Relaxed crystal structures

MnPt (P4/mmm), relaxed in r2SCAN:
{"group": "P4/mmm", "cell": {"a": 2.834, "c": 3.659}, "sites": [["Mn", "1a", 0, 0, 0], ["Pt", "1d", 0.5, 0.5, 0.5]]}

Mn3Pt5 (Im-3m), relaxed in r2SCAN:
{"group": "Im-3m", "cell": {"a": 7.814}, "sites": [["Mn", "12d", 0.25, 0, 0.5], ["Pt", "8c", 0.25, 0.25, 0.25], ["Pt", "12e", 0.2611, 0, 0]]}

Mn6Pd3Pt7 (Pm-3m), relaxed in r2SCAN:
{"group": "Pm-3m", "cell": {"a": 7.806}, "sites": [["Mn", "12h", 0.2478, 0.5, 0], ["Pt", "8g", 0.2502, 0.2502, 0.2502], ["Pd", "6e", 0.2592, 0, 0], ["Pt", "6f", 0.238, 0.5, 0.5]]}

TiMn3Pt4 (Pm-3m), relaxed in r2SCAN:
{"group": "Pm-3m", "cell": {"a": 7.81}, "sites": [["Mn", "12i", 0, 0.2507, 0.2507], ["Ti", "1b", 0.5, 0.5, 0.5], ["Ti", "3c", 0, 0.5, 0.5], ["Pt", "1a", 0, 0, 0], ["Pt", "3d", 0.5, 0, 0], ["Pt", "12j", 0.5, 0.2472, 0.2472]]}

MnPt (Pm-3m), relaxed in r2SCAN:
{"group": "Pm-3m", "cell": {"a": 7.798}, "sites": [["Mn", "12i", 0, 0.2528, 0.2528], ["Mn", "1b", 0.5, 0.5, 0.5], ["Mn", "3c", 0, 0.5, 0.5], ["Pt", "1a", 0, 0, 0], ["Pt", "3d", 0.5, 0, 0], ["Pt", "12j", 0.5, 0.2461, 0.2461]]}

RuPt3 (Pm-3m), relaxed in r2SCAN:
{"group": "Pm-3m", "cell": {"a": 3.919}, "sites": [["Ru", "1a", 0, 0, 0], ["Pt", "3c", 0, 0.5, 0.5]]}

Ru4Rh3Pt9 (Pm-3m), relaxed in r2SCAN:
{"group": "Pm-3m", "cell": {"a": 7.769}, "sites": [["Ru", "8g", 0.2459, 0.2459, 0.2459], ["Rh", "6e", 0.2417, 0, 0], ["Pt", "6f", 0.2482, 0.5, 0.5], ["Pt", "12h", 0.2458, 0.5, 0]]}

TcPt3 (Pm-3m), relaxed in r2SCAN:
{"group": "Pm-3m", "cell": {"a": 3.944}, "sites": [["Tc", "1a", 0, 0, 0], ["Pt", "3c", 0, 0.5, 0.5]]}

Mn4Pt9Au3 (Pm-3m), relaxed in r2SCAN:
{"group": "Pm-3m", "cell": {"a": 7.9}, "sites": [["Mn", "8g", 0.2558, 0.2558, 0.2558], ["Au", "6e", 0.2537, 0, 0], ["Pt", "6f", 0.2502, 0.5, 0.5], ["Pt", "12h", 0.252, 0.5, 0]]}

FeRuPt6 (Pm-3m), relaxed in r2SCAN:
{"group": "Pm-3m", "cell": {"a": 7.804}, "sites": [["Ru", "1a", 0, 0, 0], ["Ru", "3d", 0.5, 0, 0], ["Fe", "1b", 0.5, 0.5, 0.5], ["Fe", "3c", 0, 0.5, 0.5], ["Pt", "12i", 0, 0.2531, 0.2531], ["Pt", "12j", 0.5, 0.2517, 0.2517]]}

Fe4Pt9Au3 (Pm-3m), relaxed in r2SCAN:
{"group": "Pm-3m", "cell": {"a": 7.842}, "sites": [["Fe", "8g", 0.2577, 0.2577, 0.2577], ["Au", "6e", 0.2533, 0, 0], ["Pt", "6f", 0.2497, 0.5, 0.5], ["Pt", "12h", 0.2518, 0.5, 0]]}

Fe4Pt9Au3 (P4/mmm), relaxed in r2SCAN:
{"group": "P4/mmm", "cell": {"a": 3.919, "c": 31.399}, "sites": [["Pt", "2f", 0, 0.5, 0], ["Fe", "2g", 0, 0, 0.0583], ["Fe", "2h", 0.5, 0.5, 0.0586], ["Pt", "4i", 0, 0.5, 0.1162], ["Fe", "2g", 0, 0, 0.1785], ["Pt", "2h", 0.5, 0.5, 0.1787], ["Pt", "4i", 0, 0.5, 0.2395], ["Fe", "2g", 0, 0, 0.3029], ["Pt", "2h", 0.5, 0.5, 0.3004], ["Pt", "4i", 0, 0.5, 0.3605], ["Au", "2g", 0, 0, 0.4294], ["Au", "2h", 0.5, 0.5, 0.4287], ["Au", "2e", 0, 0.5, 0.5]]}
